Relaxed structures: BaLaFe2O6

In BaLaFe2O6, every Fe atom was replaced by Al, Ru or Sn. Each began in the structure of BaLaFe2O6, and the atoms and the lattice relaxed within its symmetry.

BaLaFe2O6 (P4/mmm), spin-polarized, relaxed in PBEsol (GPAW):
{"group": "P4/mmm", "cell": {"a": 3.875, "c": 7.713}, "sites": [["Ba", "1a", 0, 0, 0], ["Fe", "2h", 0.5, 0.5, 0.2514], ["La", "1b", 0, 0, 0.5], ["O", "1c", 0.5, 0.5, 0], ["O", "1d", 0.5, 0.5, 0.5], ["O", "4i", 0, 0.5, 0.2677]]}

BaLaAl2O6 (P4/mmm), relaxed in PBEsol (GPAW):
{"group": "P4/mmm", "cell": {"a": 3.855, "c": 7.653}, "sites": [["Al", "2h", 0.5, 0.5, 0.252], ["Ba", "1a", 0, 0, 0], ["La", "1b", 0, 0, 0.5], ["O", "1c", 0.5, 0.5, 0], ["O", "1d", 0.5, 0.5, 0.5], ["O", "4i", 0, 0.5, 0.2668]]}

BaLaRu2O6 (P4/mmm), spin-polarized, unstable to distortion according to a learned potential, relaxed in PBEsol (GPAW) (doubtful):
{"group": "P4/mmm", "cell": {"a": 3.969, "c": 7.836}, "sites": [["Ba", "1a", 0, 0, 0], ["La", "1b", 0, 0, 0.5], ["O", "1c", 0.5, 0.5, 0], ["O", "1d", 0.5, 0.5, 0.5], ["O", "4i", 0, 0.5, 0.2762], ["Ru", "2h", 0.5, 0.5, 0.2495]]}

BaLaSn2O6 (P4/mmm), unstable to distortion according to a learned potential, relaxed in PBEsol (GPAW):
{"group": "P4/mmm", "cell": {"a": 4.16, "c": 8.362}, "sites": [["Ba", "1a", 0, 0, 0], ["La", "1b", 0, 0, 0.5], ["O", "1c", 0.5, 0.5, 0], ["O", "1d", 0.5, 0.5, 0.5], ["O", "4i", 0, 0.5, 0.2769], ["Sn", "2h", 0.5, 0.5, 0.2543]]}

BaLaRu2O6 (P4/mmm), held on the lattice of BaLaFe2O6, relaxed in r2SCAN (VASP):
{"group": "P4/mmm", "cell": {"a": 3.927, "c": 7.798}, "sites": [["Ba", "1a", 0, 0, 0], ["La", "1b", 0, 0, 0.5], ["O", "1c", 0.5, 0.5, 0], ["O", "1d", 0.5, 0.5, 0.5], ["O", "4i", 0, 0.5, 0.2731], ["Ru", "2h", 0.5, 0.5, 0.2492]]}

BaLaRu2O6 (P4/mmm), held on the lattice of BaLaFe2O6, relaxed in PBEsol (GPAW):
{"group": "P4/mmm", "cell": {"a": 3.875, "c": 7.713}, "sites": [["Ba", "1a", 0, 0, 0], ["La", "1b", 0, 0, 0.5], ["O", "1c", 0.5, 0.5, 0], ["O", "1d", 0.5, 0.5, 0.5], ["O", "4i", 0, 0.5, 0.2737], ["Ru", "2h", 0.5, 0.5, 0.2489]]}
